Relaxed structures: Fm-3m Cu(100) on C2/m Hf2Te(001)

9 cells of Cu(100) on 2 of Hf2Te(001), with [011] along [010]; the film is strained by +3.6% and −4.7% in the plane and +1.5% along its normal. The learned potential PET-MAD placed the film on the substrate, for up to three pairs of terminations. DFT then relaxed up to 6 Å on each side of the interface, with the rest of the substrate held and the rest of the film rigid, and the same atoms of each slab alone.

The interface (Cu63Hf32Te16), relaxed in r2SCAN+rVV10:
111
Lattice="-7.4694 0 0 -1.8674 -7.5784 0 0 0 44.8" pbc="T T F"
Te -5.602 -5.516 7.19
Te -1.867 -5.516 7.19
Hf -7.471 -3.398 7.586
Hf -3.737 -3.398 7.586
Te -5.601 -1.238 7.872
Te -1.866 -1.238 7.872
Hf -7.469 -6.247 9.405
Hf -3.735 -6.247 9.405
Hf -5.603 -3.774 9.849
Hf -1.868 -3.774 9.849
Hf -7.469 -1.317 10.203
Hf -3.734 -1.317 10.203
Hf -5.602 -6.351 11.761
Hf -1.867 -6.351 11.761
Hf -7.469 -3.9 12.163
Hf -3.735 -3.9 12.163
Hf -5.602 -1.458 12.569
Hf -1.867 -1.458 12.569
Te -7.469 -6.419 14.023
Te -3.735 -6.419 14.023
Hf -5.602 -4.313 14.735
Hf -1.867 -4.313 14.735
Te -7.469 -2.097 14.711
Te -3.735 -2.097 14.711
Te -5.602 -5.63 17.306
Te -1.867 -5.63 17.306
Hf -7.469 -3.414 17.281
Hf -3.735 -3.414 17.281
Te -5.602 -1.308 17.994
Te -1.867 -1.308 17.994
Hf -7.469 -6.27 19.448
Hf -3.735 -6.27 19.448
Hf -5.602 -3.828 19.854
Hf -1.867 -3.828 19.854
Hf -7.469 -1.376 20.255
Hf -3.735 -1.376 20.255
Hf -5.63 -6.323 21.813
Hf -1.843 -6.316 21.802
Hf -7.454 -3.87 22.228
Hf -3.76 -3.877 22.192
Hf -5.654 -1.368 22.589
Hf -1.826 -1.435 22.565
Te -3.72 -6.471 23.992
Te -7.495 -6.276 24.152
Te -3.753 -1.884 24.647
Hf -5.38 -4.298 24.767
Hf -2.105 -4.271 24.773
Te -7.468 -2.165 24.802
Cu -3.637 -5.797 26.776
Cu -8.583 -5.799 26.935
Cu -3.783 -3.296 26.924
Cu -6.126 -5.793 26.99
Cu -6.495 -0.751 27.027
Cu -1.498 -0.764 27.014
Cu -3.99 -0.713 27.014
Cu -6.304 -3.287 27.091
Cu -1.274 -3.284 27.113
Cu -2.244 -7.055 28.743
Cu -4.708 -7.04 28.742
Cu -2.496 -4.581 28.736
Cu -7.22 -7.078 28.782
Cu -7.453 -4.578 28.823
Cu -4.941 -4.544 28.75
Cu -5.124 -2.008 28.791
Cu -2.65 -2.019 28.797
Cu -7.624 -1.996 28.867
Cu -8.586 -5.822 30.599
Cu -6.077 -5.813 30.59
Cu -3.593 -5.807 30.586
Cu -6.286 -3.287 30.6
Cu -3.805 -3.29 30.588
Cu -1.327 -3.3 30.601
Cu -6.48 -0.743 30.621
Cu -3.991 -0.75 30.596
Cu -1.508 -0.74 30.605
Cu -7.222 -7.073 32.409
Cu -4.732 -7.073 32.409
Cu -2.242 -7.073 32.409
Cu -7.429 -4.546 32.409
Cu -4.939 -4.546 32.409
Cu -2.45 -4.546 32.409
Cu -7.637 -2.02 32.409
Cu -5.147 -2.02 32.409
Cu -2.657 -2.02 32.409
Cu -8.57 -5.81 34.192
Cu -6.08 -5.81 34.192
Cu -3.59 -5.81 34.192
Cu -6.288 -3.284 34.192
Cu -3.798 -3.284 34.192
Cu -1.308 -3.284 34.192
Cu -6.495 -0.758 34.192
Cu -4.005 -0.758 34.192
Cu -1.516 -0.758 34.192
Cu -7.221 -7.075 35.995
Cu -4.731 -7.075 35.995
Cu -2.241 -7.075 35.995
Cu -7.428 -4.548 35.995
Cu -4.938 -4.548 35.995
Cu -2.449 -4.548 35.995
Cu -7.636 -2.022 35.995
Cu -5.146 -2.022 35.995
Cu -2.656 -2.022 35.995
Cu -8.569 -5.812 37.741
Cu -6.079 -5.812 37.741
Cu -3.589 -5.812 37.741
Cu -6.286 -3.285 37.741
Cu -3.796 -3.285 37.741
Cu -1.307 -3.285 37.741
Cu -6.494 -0.759 37.741
Cu -4.004 -0.759 37.741
Cu -1.514 -0.759 37.741

The strained slab of Fm-3m Cu(100) alone (Cu63), relaxed in r2SCAN+rVV10:
63
Lattice="-7.4694 0 0 -1.8674 -7.5784 0 0 0 24" pbc="T T F"
Cu -8.582 -5.82 6.627
Cu -6.092 -5.822 6.626
Cu -3.602 -5.822 6.627
Cu -6.3 -3.295 6.626
Cu -3.81 -3.294 6.627
Cu -1.32 -3.296 6.626
Cu -6.506 -0.767 6.627
Cu -4.016 -0.769 6.627
Cu -1.527 -0.771 6.627
Cu -7.234 -7.083 8.38
Cu -4.744 -7.084 8.38
Cu -2.254 -7.084 8.379
Cu -7.441 -4.557 8.38
Cu -4.951 -4.558 8.379
Cu -2.462 -4.558 8.379
Cu -7.649 -2.031 8.379
Cu -5.159 -2.031 8.379
Cu -2.669 -2.031 8.38
Cu -8.583 -5.82 10.196
Cu -6.093 -5.819 10.197
Cu -3.603 -5.82 10.197
Cu -6.301 -3.293 10.196
Cu -3.811 -3.294 10.196
Cu -1.321 -3.294 10.196
Cu -6.508 -0.768 10.196
Cu -4.019 -0.767 10.196
Cu -1.529 -0.767 10.197
Cu -7.234 -7.082 12.001
Cu -4.745 -7.082 12.001
Cu -2.255 -7.082 12.001
Cu -7.442 -4.556 12.001
Cu -4.952 -4.556 12.001
Cu -2.462 -4.556 12.001
Cu -7.649 -2.03 12.001
Cu -5.16 -2.03 12.001
Cu -2.67 -2.03 12.001
Cu -8.583 -5.82 13.784
Cu -6.093 -5.82 13.784
Cu -3.603 -5.82 13.784
Cu -6.3 -3.294 13.784
Cu -3.811 -3.294 13.784
Cu -1.321 -3.294 13.784
Cu -6.508 -0.768 13.784
Cu -4.018 -0.768 13.784
Cu -1.528 -0.768 13.784
Cu -7.233 -7.085 15.587
Cu -4.744 -7.085 15.587
Cu -2.254 -7.085 15.587
Cu -7.441 -4.558 15.587
Cu -4.951 -4.558 15.587
Cu -2.461 -4.558 15.587
Cu -7.648 -2.032 15.587
Cu -5.159 -2.032 15.587
Cu -2.669 -2.032 15.587
Cu -8.581 -5.822 17.333
Cu -6.091 -5.822 17.333
Cu -3.602 -5.822 17.333
Cu -6.299 -3.295 17.333
Cu -3.809 -3.295 17.333
Cu -1.319 -3.295 17.333
Cu -6.506 -0.769 17.333
Cu -4.016 -0.769 17.333
Cu -1.527 -0.769 17.333
